Relaxed structures from a DFT study of CH3C(CH3)N adsorbed on Mo(110)

They can include metastable forms and reference structures, such as a clean host or a free molecule. Learned potentials proposed many of the starting structures, and made any amorphous part.

A slab (C3H6Mo64N), relaxed in rev-vdW-DF2 with the first 32 atoms held:
74
Lattice="10.9074 0 0 -3.6358 10.2836 0 0 0 25" pbc="T T F"
Mo 0 0 6
Mo 2.727 0 6
Mo 5.454 0 6
Mo 8.181 0 6
Mo -0.909 2.571 6
Mo 1.818 2.571 6
Mo 4.545 2.571 6
Mo 7.272 2.571 6
Mo -1.818 5.142 6
Mo 0.909 5.142 6
Mo 3.636 5.142 6
Mo 6.363 5.142 6
Mo -2.727 7.713 6
Mo 0 7.713 6
Mo 2.727 7.713 6
Mo 5.454 7.713 6
Mo 0.909 1.285 8.226
Mo 3.636 1.285 8.226
Mo 6.363 1.285 8.226
Mo 9.089 1.285 8.226
Mo 0 3.856 8.226
Mo 2.727 3.856 8.226
Mo 5.454 3.856 8.226
Mo 8.181 3.856 8.226
Mo -0.909 6.427 8.226
Mo 1.818 6.427 8.226
Mo 4.545 6.427 8.226
Mo 7.272 6.427 8.226
Mo -1.818 8.998 8.226
Mo 0.909 8.998 8.226
Mo 3.636 8.998 8.226
Mo 6.363 8.998 8.226
Mo 1.844 2.587 10.428
Mo 5.446 7.689 10.43
Mo 0.005 0.014 10.461
Mo 2.72 0.008 10.478
Mo 5.456 -0.001 10.461
Mo -0.897 2.57 10.479
Mo 4.543 2.57 10.462
Mo 7.271 2.573 10.453
Mo -1.819 5.143 10.456
Mo 0.909 5.142 10.466
Mo 3.637 5.144 10.467
Mo 6.365 5.14 10.462
Mo -0.003 7.717 10.456
Mo 2.73 7.715 10.465
Mo 8.168 7.714 10.473
Mo 4.565 10.278 10.481
Mo 3.589 1.284 12.602
Mo 6.374 1.286 12.601
Mo 2.723 3.83 12.602
Mo 5.451 3.844 12.597
Mo 0.011 3.869 12.583
Mo 8.175 3.87 12.608
Mo -0.914 6.42 12.614
Mo 1.823 6.424 12.59
Mo 4.555 6.428 12.595
Mo 7.267 6.425 12.604
Mo -1.72 8.918 12.624
Mo 0.928 9 12.609
Mo 3.647 8.989 12.591
Mo 0.881 1.249 12.67
Mo 9.007 1.344 12.668
Mo 6.395 8.999 12.682
N 10.394 0.451 13.953
H -2.017 9.356 14.839
C 6.706 9.686 14.858
H 4.584 9.915 15.277
C -2.903 9.283 15.518
C 5.508 9.588 15.779
H 7.959 8.259 15.913
H 5.369 8.558 16.135
H -2.659 9.975 16.349
H 5.659 10.238 16.664

A slab (C3H6Mo64N), relaxed in rev-vdW-DF2 with the first 32 atoms held:
74
Lattice="10.9074 0 0 -3.6358 10.2836 0 0 0 25" pbc="T T F"
Mo 0 0 6
Mo 2.727 0 6
Mo 5.454 0 6
Mo 8.181 0 6
Mo -0.909 2.571 6
Mo 1.818 2.571 6
Mo 4.545 2.571 6
Mo 7.272 2.571 6
Mo -1.818 5.142 6
Mo 0.909 5.142 6
Mo 3.636 5.142 6
Mo 6.363 5.142 6
Mo -2.727 7.713 6
Mo 0 7.713 6
Mo 2.727 7.713 6
Mo 5.454 7.713 6
Mo 0.909 1.285 8.226
Mo 3.636 1.285 8.226
Mo 6.363 1.285 8.226
Mo 9.089 1.285 8.226
Mo 0 3.856 8.226
Mo 2.727 3.856 8.226
Mo 5.454 3.856 8.226
Mo 8.181 3.856 8.226
Mo -0.909 6.427 8.226
Mo 1.818 6.427 8.226
Mo 4.545 6.427 8.226
Mo 7.272 6.427 8.226
Mo -1.818 8.998 8.226
Mo 0.909 8.998 8.226
Mo 3.636 8.998 8.226
Mo 6.363 8.998 8.226
Mo -1.793 5.15 10.431
Mo 1.818 10.258 10.431
Mo 8.174 0.001 10.471
Mo 10.905 0.002 10.46
Mo -0.911 2.577 10.471
Mo 1.819 2.575 10.458
Mo 4.55 2.555 10.473
Mo 7.267 2.574 10.485
Mo 0.913 5.142 10.455
Mo 3.633 5.144 10.458
Mo 6.379 5.143 10.473
Mo -2.726 7.714 10.467
Mo 0.002 7.711 10.466
Mo 2.728 7.709 10.456
Mo 5.45 7.711 10.458
Mo -0.91 10.283 10.467
Mo 9.175 1.225 12.621
Mo 0.904 1.284 12.608
Mo 3.639 1.286 12.583
Mo -0.014 3.848 12.609
Mo 2.706 3.86 12.613
Mo -0.915 6.399 12.59
Mo 1.818 6.428 12.597
Mo 4.534 6.447 12.613
Mo 7.272 6.425 12.583
Mo -1.809 8.992 12.598
Mo 0.934 9.013 12.59
Mo 3.639 9.015 12.609
Mo 6.363 9.004 12.608
Mo 6.394 1.29 12.657
Mo 8.188 3.825 12.655
Mo 5.357 3.926 12.654
N 6.773 2.925 13.937
C 6.025 3.462 14.949
H 7.262 5.241 15.136
H 4.754 1.709 15.157
C 6.58 4.621 15.741
C 5.114 2.564 15.752
H 4.248 3.117 16.14
H 5.775 5.258 16.134
H 5.672 2.158 16.619
H 7.157 4.234 16.604
